Relaxed structures from a DFT study of an O vacancy in amorphous Ga-Zn oxide (Ga:Zn = 5:1)

They can include metastable forms and reference structures, such as a clean host or a free molecule. Learned potentials proposed many of the starting structures, and made any amorphous part.

A periodic cell (Ga60O101Zn12, charge +2), relaxed in HSE06:
173
Lattice="12.7669 0 0 0 12.7669 0 0 0 12.7669" pbc="T T T"
O 11.14 3.814 0.078
O 0.882 5.219 0.121
O 5.426 11.578 0.132
Ga 3.76 7.103 0.179
O 7.651 0.515 0.267
Ga 11.881 1.302 0.288
O 0.766 2.139 0.278
O 12.022 9.222 0.276
Ga 5.893 9.838 0.383
Ga 1.213 8.969 0.557
Ga 1.355 11.725 0.638
O 12.386 12.314 0.596
Ga 7.294 2.29 0.666
Zn 10.994 10.882 0.846
O 10.622 6.481 0.918
O 6.026 3.956 1.021
O 4.63 8.631 1.009
O 7.618 9.785 1.124
O 2.955 3.114 1.175
O 8.123 6.039 1.324
O 2.526 0.164 1.352
Zn 8.281 11.803 1.37
Zn 4.481 12.571 1.49
O 3.064 6.118 1.581
Ga 11.483 7.978 1.717
Ga 1.82 1.786 1.804
O 0.577 7.655 1.78
Ga 4.63 3.085 1.873
Ga 11.273 3.732 1.903
Ga 1.152 5.899 1.907
O 1.654 10.32 1.873
O 11.305 1.882 1.955
O 5.282 1.423 2.236
O 10.181 9.321 2.243
Ga 6.723 5.294 2.251
O 8.027 2.117 2.434
O 0.087 4.355 2.497
O 10.111 11.894 2.531
Ga 9.649 6.158 2.604
Ga 8.199 8.913 2.696
O 5.378 6.46 2.821
Ga 4.883 8.24 2.808
O 9.86 4.344 2.877
O 7.193 12.099 3.03
O 4.404 11.372 3.088
Ga 10.643 0.765 3.185
Ga 6.775 1.072 3.31
Ga 3.688 5.645 3.336
O 11.271 6.977 3.323
O 6.353 9.155 3.367
Ga 2.763 10.564 3.353
O 4.369 3.917 3.506
O 1.462 2.084 3.566
O 8.522 7.287 3.582
O 7.083 4.244 3.723
O 1.795 5.553 3.692
O 3.414 8.841 3.77
Ga 10.284 10.526 3.815
Ga 6.042 10.911 3.791
Ga 8.724 3.235 3.9
Ga 0.711 3.844 4.214
O 12.016 0.304 4.385
O 8.708 9.708 4.446
O 9.621 1.526 4.5
O 1.883 11.754 4.635
O 11.716 9.736 4.726
Ga 1.008 0.716 4.752
Ga 5.629 3.529 4.847
Ga 11.851 7.834 4.794
O 6.396 1.753 4.983
O 11.958 3.214 5.025
O 3.771 6.363 5.101
Ga 8.744 8.001 5.383
O 10.008 11.646 5.527
O 9.085 3.948 5.595
Ga 1.944 6.15 5.591
O 6.569 11.101 5.551
O 0.565 7.353 5.671
Zn 3.737 8.379 5.695
Ga 10.799 0.595 5.842
O 1.638 4.328 5.838
O 10.441 7.474 5.971
O 4.197 2.58 6.064
O 3.81 10.291 6.143
Ga 10.741 3.621 6.242
Ga 8.368 11.024 6.205
O 6.144 4.468 6.316
O 7.51 7.05 6.324
O 1.378 1.497 6.384
Zn 5.227 6.09 6.438
Ga 11.86 10.662 6.355
Ga 2.217 11.105 6.372
Zn 7.984 5.151 6.568
Ga 5.526 1.494 6.694
Ga 2.519 2.955 6.699
O 0.823 9.97 6.807
Ga 5.315 10.978 6.864
O 12.167 12.434 6.916
O 5.097 7.944 7.077
O 8.427 9.344 7.075
O 2.556 7.475 7.175
O 10.305 1.803 7.251
O 10.957 4.894 7.545
O 5.003 12.676 7.469
Ga 10.988 6.74 7.581
Ga 0.952 8.288 7.636
Ga 6.826 8.355 7.612
O 8.081 12.31 7.56
Zn 8.371 1.513 7.682
O 2.417 12.295 7.728
O 6.663 2.186 7.925
O 10.918 10.213 7.852
Ga 0.812 0.36 7.965
O 6.103 10.129 8.287
O 2.561 3.523 8.432
O 4.675 5.6 8.372
O 12.492 7.228 8.355
Zn 6.25 4.034 8.484
O 8.018 4.853 8.518
Ga 3.819 7.264 8.562
O 9.714 7.368 8.814
Ga 9.59 9.242 8.756
O 0.046 1.684 8.965
Ga 3.892 12.508 8.994
Ga 11.009 1.495 9.079
O 7.052 7.569 9.245
Ga 7.437 11.684 9.182
Zn 11.016 4.468 9.384
Ga 11.582 11.112 9.372
Ga 3.541 4.66 9.546
Ga 8.368 6.275 9.549
O 1.433 8.815 9.515
O 0.526 11.673 9.47
Zn 1.131 3.15 9.643
O 3.473 10.85 9.725
O 10.028 2.828 9.806
O 2.588 6.242 9.788
O 8.448 10.263 9.777
O 10.563 12.61 9.76
O 3.4 1.143 9.924
O 4.518 8.272 9.933
Ga 5.138 10.026 9.98
O 5.747 11.862 10.116
O 5.196 3.828 10.245
Ga 1.742 10.487 10.208
O 10.987 9.645 10.251
O 12.608 4.285 10.441
O 7.884 0.254 10.453
Ga 1.366 7.303 10.603
Ga 6.027 7.453 10.822
Ga 4.292 2.317 10.909
O 2.752 3.505 11.078
O 10.048 5.288 11.116
O 7.537 6.174 11.265
O 12.418 7.025 11.292
Ga 9.447 12.76 11.339
O 6.329 9.271 11.432
Ga 11.237 8.405 11.502
Ga 9.767 3.264 11.619
Ga 6.343 0.066 11.703
Zn 8.483 9.716 11.673
Zn 6.334 4.614 11.782
Ga 11.988 5.26 11.901
O 5.046 6.327 11.941
O 9.469 8.074 11.875
O 10.381 1.416 12.046
O 5.453 1.652 12.135
O 1.565 10.505 12.054
O 8.038 3.399 12.191
O 2.243 7.869 12.212
Ga 9.062 6.348 12.452
O 9.475 11.292 12.452
Ga 1.765 3.684 12.575

A periodic cell (Ga60O101Zn12, charge +2), relaxed in r2SCAN:
173
Lattice="12.7669 0 0 0 12.7669 0 0 0 12.7669" pbc="T T T"
O 7.596 0.523 0.244
Ga 11.864 1.321 0.227
O 0.771 2.137 0.218
Ga 3.743 7.112 0.163
O 5.392 11.54 0.169
O 11.985 9.238 0.275
Ga 5.894 9.807 0.403
Ga 1.176 9 0.559
Ga 1.329 11.746 0.618
O 12.357 12.328 0.562
Ga 7.404 2.313 0.698
Zn 10.948 10.908 0.825
O 6.045 3.911 1.027
O 10.563 6.511 0.959
O 4.606 8.614 1.013
O 7.627 9.794 1.133
O 2.947 3.141 1.174
O 2.522 0.169 1.323
O 8.075 6.061 1.369
Zn 8.261 11.818 1.362
O 3.038 6.098 1.543
Zn 4.47 12.571 1.506
Ga 11.454 7.988 1.74
Ga 1.808 1.79 1.774
Ga 11.27 3.785 1.782
Ga 1.123 5.913 1.811
O 0.556 7.671 1.769
O 11.271 1.925 1.88
Ga 4.63 3.046 1.875
O 1.614 10.341 1.863
O 10.155 9.331 2.244
O 5.269 1.398 2.292
O 0.146 4.325 2.321
Ga 6.718 5.26 2.29
O 8.048 2.097 2.448
O 10.085 11.921 2.501
Ga 9.633 6.157 2.643
Ga 8.185 8.896 2.723
O 9.835 4.328 2.773
O 5.355 6.429 2.81
Ga 4.851 8.215 2.814
O 7.184 12.095 3.041
Ga 10.624 0.819 3.142
O 4.376 11.361 3.085
Ga 3.666 5.613 3.298
O 11.277 6.952 3.343
Ga 2.731 10.564 3.339
Ga 6.787 1.074 3.363
O 6.329 9.131 3.35
O 1.483 2.085 3.543
O 4.348 3.884 3.521
O 8.515 7.271 3.638
O 1.76 5.556 3.652
O 7.083 4.197 3.754
O 3.374 8.83 3.767
Ga 10.25 10.548 3.81
Ga 6.017 10.896 3.78
Ga 8.782 3.263 3.94
Ga 0.725 3.875 4.111
O 11.974 0.324 4.351
O 9.585 1.543 4.473
O 8.693 9.691 4.464
O 1.84 11.752 4.613
Ga 0.958 0.742 4.74
O 11.689 9.711 4.697
O 11.932 3.284 4.787
Ga 11.829 7.812 4.821
Ga 5.596 3.499 4.884
O 6.356 1.74 5.052
O 3.785 6.36 5.057
Ga 8.749 7.975 5.446
Ga 1.955 6.16 5.54
O 6.527 11.02 5.537
O 9.986 11.628 5.515
O 9.238 4.102 5.56
O 0.581 7.373 5.669
Zn 3.743 8.378 5.685
Ga 10.732 0.592 5.828
O 1.61 4.347 5.818
O 10.463 7.442 6.049
O 4.193 2.605 6.235
Ga 10.883 3.594 6.211
O 3.788 10.265 6.18
Ga 8.332 11.008 6.22
O 6.172 4.462 6.323
Zn 5.346 6.138 6.303
Ga 11.821 10.625 6.324
Ga 2.173 11.058 6.323
O 1.306 1.537 6.386
O 7.498 6.975 6.352
Ga 2.466 2.982 6.73
Zn 8.044 5.067 6.65
Ga 5.599 1.5 6.813
O 0.792 9.921 6.796
Ga 5.319 10.954 6.884
O 12.154 12.375 6.86
O 10.611 1.908 7.117
O 5.112 7.901 7.077
O 8.431 9.279 7.08
O 2.572 7.464 7.154
O 11.379 4.797 7.499
O 7.979 12.267 7.508
O 4.994 12.655 7.497
Ga 10.985 6.587 7.631
Ga 0.96 8.249 7.612
Ga 6.843 8.301 7.669
O 2.35 12.281 7.653
O 10.934 10.126 7.838
Ga 0.735 0.333 7.917
O 6.422 2.265 8.231
O 4.548 5.53 8.324
O 12.666 6.928 8.3
O 6.08 10.066 8.303
O 2.155 3.782 8.415
Zn 6.066 4.205 8.446
Zn 0.36 4.972 8.519
Ga 3.844 7.254 8.524
O 7.957 4.765 8.599
O 9.778 7.303 8.843
Ga 9.585 9.192 8.76
Ga 10.96 1.591 8.934
Ga 3.751 12.541 8.889
O 0.025 1.593 9.032
Zn 8.016 2.098 9.143
Ga 7.466 11.701 9.138
O 7.131 7.469 9.271
Ga 11.552 11.119 9.332
O 0.51 11.662 9.441
O 1.373 8.825 9.486
Ga 3.421 4.673 9.591
O 10.551 12.641 9.647
O 3.284 1.298 9.684
O 9.731 2.699 9.704
Ga 8.509 6.124 9.685
O 2.497 6.267 9.762
O 8.464 10.275 9.771
O 3.472 10.917 9.752
Zn 1.248 2.724 9.895
O 4.519 8.259 9.915
Ga 5.141 10.03 9.991
O 10.986 9.645 10.243
Ga 1.72 10.494 10.187
O 5.853 11.803 10.188
O 7.908 0.422 10.348
O 5.096 3.873 10.294
O 12.754 4.233 10.277
Ga 1.351 7.358 10.643
Ga 4.264 2.29 10.841
Ga 6.053 7.422 10.815
O 2.702 3.443 11.078
O 9.921 5.336 11.084
Ga 9.488 0.03 11.236
O 12.36 7.037 11.204
O 7.483 6.147 11.345
O 6.327 9.238 11.446
Ga 9.757 3.358 11.47
Ga 11.188 8.416 11.517
Ga 11.975 5.218 11.616
Ga 6.282 0.031 11.742
Zn 8.446 9.737 11.666
Zn 6.26 4.621 11.82
O 4.975 6.309 11.893
O 9.419 8.084 11.869
O 10.388 1.467 11.96
O 1.537 10.517 12.034
O 5.282 1.546 12.103
O 8.007 3.353 12.093
O 2.228 7.915 12.214
O 9.441 11.347 12.396
Ga 9.026 6.365 12.51
Ga 1.738 3.733 12.597
O 11.166 3.854 12.696
O 0.877 5.297 12.741

A periodic cell (Ga60O101Zn12, charge +2), relaxed in HSE06:
173
Lattice="12.7669 0 0 0 12.7669 0 0 0 12.7669" pbc="T T T"
O 7.587 0.532 0.244
Ga 11.865 1.309 0.235
O 0.765 2.135 0.232
Ga 3.755 7.118 0.174
O 5.402 11.537 0.187
O 11.99 9.229 0.273
Ga 5.904 9.805 0.404
Ga 1.175 8.995 0.565
Ga 1.33 11.735 0.623
O 12.362 12.322 0.573
Ga 7.418 2.319 0.701
Zn 10.945 10.903 0.835
O 6.047 3.908 1.026
O 10.556 6.523 0.964
O 4.622 8.613 1.022
O 7.634 9.796 1.135
O 2.95 3.129 1.172
O 2.517 0.164 1.317
O 8.079 6.044 1.364
Zn 8.255 11.829 1.366
O 3.042 6.101 1.543
Zn 4.466 12.564 1.52
Ga 11.453 7.991 1.741
Ga 1.813 1.782 1.773
Ga 11.267 3.782 1.774
Ga 1.125 5.907 1.807
O 0.553 7.662 1.763
O 11.255 1.924 1.873
Ga 4.633 3.046 1.87
O 1.626 10.333 1.865
O 10.17 9.346 2.248
O 5.263 1.401 2.29
O 0.131 4.332 2.328
Ga 6.718 5.259 2.288
O 8.039 2.104 2.452
O 10.082 11.927 2.515
Ga 9.635 6.161 2.637
Ga 8.197 8.909 2.723
O 9.844 4.334 2.777
O 5.356 6.431 2.809
Ga 4.867 8.218 2.821
O 7.172 12.107 3.043
Ga 10.627 0.822 3.144
O 4.377 11.364 3.103
Ga 3.668 5.614 3.293
O 11.27 6.971 3.345
O 6.337 9.146 3.342
Ga 2.738 10.559 3.343
Ga 6.777 1.083 3.36
O 1.471 2.074 3.535
O 4.363 3.893 3.51
O 1.765 5.539 3.636
O 8.523 7.283 3.622
O 7.089 4.196 3.747
O 3.396 8.837 3.773
Ga 10.249 10.558 3.822
Ga 6.022 10.902 3.787
Ga 8.789 3.269 3.937
Ga 0.717 3.863 4.104
O 11.973 0.328 4.352
O 9.591 1.552 4.469
O 8.699 9.688 4.46
O 1.839 11.744 4.615
Ga 0.957 0.735 4.741
O 11.683 9.72 4.712
O 11.937 3.282 4.804
Ga 11.834 7.821 4.821
Ga 5.605 3.501 4.873
O 6.337 1.741 5.047
O 3.766 6.364 5.049
Ga 8.754 7.982 5.434
Ga 1.942 6.154 5.51
O 6.533 11.024 5.542
O 9.969 11.639 5.52
O 9.232 4.096 5.561
O 0.591 7.377 5.654
Zn 3.74 8.384 5.7
Ga 10.73 0.593 5.822
O 1.61 4.346 5.801
O 10.466 7.454 6.043
O 4.183 2.613 6.233
Ga 10.873 3.591 6.212
O 3.793 10.274 6.191
Ga 8.33 11.018 6.241
O 6.161 4.47 6.309
Zn 5.295 6.12 6.322
O 7.512 6.992 6.345
Ga 11.828 10.62 6.337
Ga 2.172 11.052 6.322
O 1.317 1.528 6.382
Zn 8.028 5.078 6.635
Ga 2.458 2.986 6.721
Ga 5.579 1.51 6.811
O 0.795 9.913 6.8
O 12.16 12.372 6.843
Ga 5.325 10.965 6.887
O 10.615 1.901 7.116
O 5.117 7.893 7.08
O 8.43 9.289 7.083
O 2.578 7.473 7.164
O 11.37 4.808 7.484
O 7.964 12.261 7.532
O 4.979 12.662 7.495
Ga 10.981 6.595 7.619
Ga 0.973 8.25 7.626
Ga 6.848 8.295 7.661
O 2.332 12.269 7.654
O 10.928 10.142 7.845
Ga 0.726 0.33 7.909
O 6.425 2.27 8.213
O 4.542 5.529 8.321
O 12.66 6.936 8.282
O 6.074 10.066 8.301
O 2.149 3.786 8.404
Zn 6.075 4.203 8.448
Zn 0.336 4.98 8.519
Ga 3.847 7.255 8.529
O 7.951 4.79 8.587
O 9.776 7.305 8.832
Ga 9.587 9.189 8.755
Ga 10.957 1.583 8.934
Ga 3.73 12.54 8.877
O 0.019 1.58 9.028
Zn 8.008 2.038 9.136
Ga 7.468 11.679 9.158
O 7.132 7.479 9.271
Ga 11.55 11.113 9.346
O 0.506 11.65 9.444
O 1.379 8.822 9.498
Ga 3.412 4.67 9.579
O 3.286 1.298 9.671
O 9.72 2.678 9.704
Ga 8.505 6.134 9.678
O 10.556 12.638 9.655
O 2.508 6.269 9.773
O 8.472 10.26 9.775
O 3.473 10.926 9.758
Zn 1.24 2.729 9.878
O 4.525 8.261 9.912
Ga 5.14 10.03 9.986
O 10.995 9.63 10.239
Ga 1.722 10.495 10.193
O 5.868 11.785 10.207
O 5.077 3.877 10.29
O 12.75 4.234 10.272
O 7.914 0.403 10.356
Ga 1.368 7.36 10.656
Ga 4.255 2.289 10.829
Ga 6.06 7.433 10.816
O 2.692 3.432 11.074
O 9.921 5.336 11.083
Ga 9.496 0.034 11.241
O 12.376 7.03 11.207
O 7.488 6.152 11.338
Ga 9.757 3.362 11.46
Ga 11.199 8.405 11.515
O 6.324 9.237 11.451
Ga 11.98 5.214 11.615
Zn 8.464 9.732 11.67
Ga 6.27 0.026 11.755
Zn 6.256 4.631 11.819
O 4.988 6.328 11.901
O 9.432 8.078 11.87
O 10.405 1.467 11.952
O 1.538 10.513 12.039
O 5.271 1.539 12.081
O 8.018 3.355 12.103
O 2.235 7.914 12.228
O 9.447 11.356 12.399
Ga 9.029 6.361 12.507
Ga 1.741 3.718 12.597
O 11.158 3.863 12.693
O 0.878 5.277 12.748

A periodic cell (Ga60O101Zn12, charge +2), relaxed in r2SCAN:
173
Lattice="12.7669 0 0 0 12.7669 0 0 0 12.7669" pbc="T T T"
O 0.896 5.304 0.005
Ga 3.684 7.09 0.126
O 5.463 11.468 0.147
O 7.54 0.549 0.32
Ga 11.866 1.305 0.271
O 0.767 2.131 0.252
O 11.943 9.243 0.277
Ga 5.923 9.734 0.357
Ga 1.133 9.008 0.538
Ga 1.325 11.74 0.609
O 12.35 12.319 0.601
Ga 7.492 2.308 0.816
Zn 10.922 10.919 0.844
O 10.507 6.56 0.985
O 4.688 8.476 0.958
O 6.086 3.832 1.067
O 7.641 9.752 1.106
O 2.96 3.12 1.205
O 2.532 0.146 1.312
O 8.036 6.043 1.405
Zn 8.229 11.805 1.359
Zn 4.508 12.608 1.383
O 3.063 6.08 1.527
Ga 1.831 1.759 1.785
Ga 11.232 3.787 1.82
Ga 1.122 5.928 1.826
O 0.536 7.678 1.757
Ga 11.436 8.01 1.758
O 1.596 10.329 1.847
O 11.225 1.932 1.9
Ga 4.647 2.99 1.915
O 0.101 4.35 2.342
O 10.147 9.36 2.274
O 5.271 1.353 2.388
Ga 6.724 5.183 2.351
O 8.118 2.038 2.536
O 10.05 11.947 2.518
Ga 9.619 6.168 2.664
Ga 8.178 8.906 2.714
O 9.798 4.338 2.813
Ga 4.849 8.161 2.791
O 5.378 6.377 2.889
O 4.358 11.359 2.999
O 7.204 12.051 3.077
Ga 10.562 0.846 3.177
Ga 3.659 5.553 3.292
O 6.312 9.114 3.326
Ga 2.728 10.564 3.309
Ga 6.808 1.034 3.409
O 11.265 6.972 3.36
O 1.428 2.063 3.529
O 4.335 3.824 3.558
O 1.764 5.575 3.611
O 8.518 7.3 3.65
O 3.388 8.829 3.729
Ga 5.962 10.881 3.734
O 7.043 4.099 3.8
Ga 10.233 10.593 3.828
Ga 8.76 3.269 4.015
Ga 0.655 3.847 4.096
O 11.928 0.296 4.356
O 8.665 9.724 4.471
O 9.558 1.54 4.555
O 1.825 11.74 4.596
Ga 0.918 0.714 4.722
O 11.65 9.744 4.728
O 11.855 3.245 4.773
Ga 11.818 7.84 4.833
Ga 5.452 3.353 5.044
O 3.767 6.356 5.02
O 6.385 1.627 5.141
Ga 8.772 8.008 5.441
Ga 1.92 6.147 5.503
O 6.441 11.019 5.516
O 9.207 4.109 5.627
O 0.588 7.414 5.643
O 9.913 11.663 5.563
O 1.506 4.357 5.73
Zn 3.677 8.34 5.67
Ga 10.733 0.61 5.864
Zn 5.571 6.313 5.873
O 10.46 7.468 6.073
Ga 8.255 10.98 6.128
Ga 10.875 3.609 6.238
O 3.713 10.213 6.17
O 1.275 1.519 6.349
O 6.139 4.564 6.263
O 7.479 7.017 6.292
Ga 2.138 11.087 6.327
O 4.162 2.891 6.42
Ga 11.82 10.635 6.359
Ga 2.361 3.025 6.715
Zn 7.983 5.087 6.696
O 0.78 9.924 6.806
Ga 6.437 0.951 6.921
Ga 5.224 10.902 6.876
O 12.145 12.39 6.872
O 5.095 7.81 7.038
O 2.545 7.38 7.137
O 8.393 9.318 7.068
O 10.581 1.924 7.166
O 7.742 12.371 7.414
O 4.99 12.639 7.447
O 11.387 4.808 7.509
Ga 0.963 8.242 7.605
Ga 10.988 6.584 7.653
Ga 6.8 8.296 7.668
O 2.352 12.299 7.662
Ga 0.74 0.369 7.928
Zn 5.262 3.805 7.912
O 10.91 10.161 7.861
O 6.573 2.309 8.104
O 1.985 3.804 8.314
O 12.669 6.934 8.307
O 6.043 10.031 8.264
Zn 0.428 4.982 8.52
Ga 3.841 7.103 8.451
O 8.166 4.845 8.592
O 4.671 5.473 8.71
Ga 9.56 9.22 8.745
Zn 8.13 2.954 8.888
O 9.812 7.359 8.86
Ga 3.791 12.573 8.893
Ga 10.978 1.613 8.978
O 0.038 1.593 9.086
Ga 7.406 11.77 9.174
O 7.192 7.489 9.259
Ga 11.518 11.149 9.362
O 0.476 11.672 9.436
O 1.338 8.84 9.467
O 10.49 12.662 9.644
O 3.26 1.313 9.705
Ga 8.568 6.185 9.743
O 8.419 10.329 9.707
O 3.434 10.903 9.703
O 9.781 2.736 9.771
Zn 1.335 2.819 9.827
O 2.459 6.224 9.799
O 4.509 8.209 9.811
Ga 5.086 10.003 9.947
O 5.736 11.829 10.109
Ga 1.694 10.509 10.163
O 12.733 4.234 10.31
Ga 3.827 5.019 10.324
O 10.912 9.696 10.286
O 7.823 0.317 10.479
O 5.257 3.689 10.518
Ga 1.331 7.374 10.61
Ga 6.007 7.371 10.712
Ga 4.215 2.228 10.946
O 2.769 3.536 11.148
O 9.861 5.377 11.131
O 12.347 7.06 11.226
Ga 9.461 0.058 11.253
O 7.386 6.158 11.382
O 6.282 9.188 11.379
Ga 9.827 3.364 11.519
Ga 11.15 8.42 11.513
Ga 12.014 5.239 11.642
Zn 8.458 9.771 11.61
Ga 6.286 0.016 11.734
O 4.717 6.184 11.67
Zn 6.487 4.444 11.809
O 9.367 8.083 11.83
O 10.404 1.466 11.986
O 1.499 10.522 12.014
O 5.052 1.314 12.237
O 8.121 3.35 12.229
O 2.201 7.939 12.198
O 9.419 11.36 12.411
Ga 1.723 3.717 12.635
Ga 8.975 6.389 12.551
O 11.178 3.905 12.735

A periodic cell (Ga60O101Zn12, charge +2), relaxed in HSE06:
173
Lattice="12.7669 0 0 0 12.7669 0 0 0 12.7669" pbc="T T T"
O 0.901 5.288 0.017
Ga 3.692 7.104 0.133
O 5.487 11.465 0.16
O 7.541 0.558 0.319
Ga 11.868 1.3 0.279
O 0.762 2.136 0.265
O 11.943 9.238 0.276
Ga 5.938 9.73 0.353
Ga 1.128 9.007 0.543
Ga 1.326 11.733 0.609
O 12.356 12.32 0.608
Ga 7.501 2.31 0.822
Zn 10.922 10.921 0.854
O 10.497 6.579 0.991
O 4.7 8.482 0.964
O 6.093 3.826 1.076
O 7.649 9.752 1.109
O 2.965 3.11 1.207
O 2.529 0.144 1.297
O 8.04 6.026 1.401
Zn 8.222 11.814 1.363
Zn 4.508 12.604 1.384
O 3.069 6.088 1.524
Ga 1.836 1.751 1.782
Ga 11.231 3.788 1.818
Ga 1.126 5.931 1.825
O 0.529 7.674 1.751
Ga 11.433 8.017 1.762
O 1.605 10.327 1.846
O 11.214 1.934 1.896
Ga 4.652 2.992 1.916
O 10.159 9.375 2.285
O 5.266 1.357 2.388
O 0.09 4.361 2.354
Ga 6.726 5.181 2.353
O 8.106 2.045 2.544
O 10.049 11.952 2.531
Ga 9.62 6.173 2.659
Ga 8.188 8.921 2.717
O 9.809 4.346 2.821
Ga 4.861 8.168 2.792
O 5.381 6.382 2.884
O 4.356 11.364 3.009
O 7.191 12.064 3.079
Ga 10.566 0.85 3.18
Ga 3.662 5.56 3.284
O 6.318 9.129 3.318
Ga 2.733 10.562 3.311
Ga 6.798 1.042 3.41
O 11.258 6.991 3.362
O 1.417 2.049 3.521
O 4.349 3.836 3.549
O 1.773 5.573 3.595
O 8.523 7.312 3.637
O 3.406 8.839 3.732
Ga 5.962 10.887 3.735
O 7.05 4.104 3.799
Ga 10.232 10.605 3.844
Ga 8.763 3.277 4.013
Ga 0.647 3.834 4.09
O 11.926 0.299 4.356
O 8.668 9.724 4.473
O 9.568 1.552 4.55
O 1.824 11.73 4.601
Ga 0.917 0.704 4.721
O 11.641 9.749 4.747
O 11.862 3.241 4.792
Ga 11.819 7.845 4.835
Ga 5.441 3.348 5.043
O 3.759 6.369 5.006
O 6.371 1.625 5.143
Ga 8.771 8.012 5.433
Ga 1.917 6.145 5.476
O 6.441 11.02 5.515
O 9.199 4.098 5.633
O 0.593 7.41 5.631
O 9.892 11.676 5.561
O 1.521 4.354 5.697
Zn 3.672 8.343 5.683
Ga 10.73 0.607 5.859
Zn 5.569 6.318 5.852
O 10.456 7.472 6.066
Ga 8.249 10.981 6.138
Ga 10.864 3.601 6.24
O 6.124 4.568 6.248
O 3.714 10.216 6.18
O 1.288 1.503 6.342
O 7.478 7.025 6.278
Ga 2.139 11.081 6.33
O 4.147 2.893 6.407
Ga 11.834 10.625 6.376
Ga 2.348 3.024 6.701
Zn 7.969 5.09 6.687
O 0.786 9.911 6.811
Ga 6.425 0.951 6.926
Ga 5.228 10.905 6.876
O 12.152 12.384 6.855
O 5.096 7.793 7.038
O 2.548 7.373 7.142
O 8.386 9.318 7.066
O 10.587 1.913 7.168
O 7.719 12.364 7.423
O 11.37 4.816 7.495
O 4.984 12.634 7.453
Ga 10.982 6.59 7.643
Ga 0.975 8.233 7.616
Ga 6.796 8.289 7.665
O 2.339 12.288 7.668
Ga 0.732 0.366 7.919
Zn 5.25 3.803 7.891
O 10.897 10.182 7.865
O 6.573 2.314 8.093
O 1.944 3.797 8.288
O 12.66 6.938 8.292
O 6.033 10.018 8.255
Zn 0.394 4.976 8.517
Ga 3.844 7.087 8.452
O 8.173 4.853 8.583
O 4.656 5.453 8.717
Ga 9.558 9.218 8.735
O 9.805 7.36 8.847
Zn 8.131 2.969 8.88
Ga 3.777 12.57 8.89
Ga 10.976 1.604 8.982
O 0.034 1.576 9.087
Ga 7.409 11.764 9.183
O 7.189 7.483 9.254
Ga 11.51 11.144 9.377
O 0.468 11.656 9.435
O 1.344 8.835 9.474
O 3.279 1.318 9.696
Ga 8.567 6.186 9.74
O 8.421 10.321 9.7
O 3.435 10.91 9.715
O 10.493 12.661 9.66
O 9.777 2.721 9.777
Zn 1.332 2.822 9.815
O 2.471 6.226 9.819
O 4.517 8.204 9.797
Ga 5.085 9.998 9.939
O 5.749 11.808 10.115
Ga 1.693 10.508 10.165
O 12.729 4.231 10.314
Ga 3.838 5.026 10.346
O 10.914 9.679 10.279
O 7.824 0.301 10.491
O 5.251 3.699 10.555
Ga 1.347 7.377 10.622
Ga 6.01 7.377 10.71
Ga 4.217 2.229 10.945
O 2.766 3.531 11.148
O 9.851 5.38 11.128
O 12.36 7.054 11.229
Ga 9.462 0.07 11.263
O 7.387 6.165 11.379
O 6.271 9.183 11.378
Ga 9.832 3.372 11.517
Ga 11.159 8.411 11.512
Ga 12.032 5.236 11.648
Zn 8.487 9.774 11.602
Ga 6.287 0.009 11.736
O 4.719 6.206 11.672
Zn 6.506 4.446 11.817
O 9.377 8.079 11.829
O 10.419 1.472 11.985
O 1.493 10.52 12.015
O 5.047 1.297 12.22
O 8.133 3.348 12.238
O 2.203 7.944 12.212
O 9.428 11.369 12.413
Ga 8.976 6.391 12.548
Ga 1.732 3.708 12.638
O 11.171 3.925 12.738
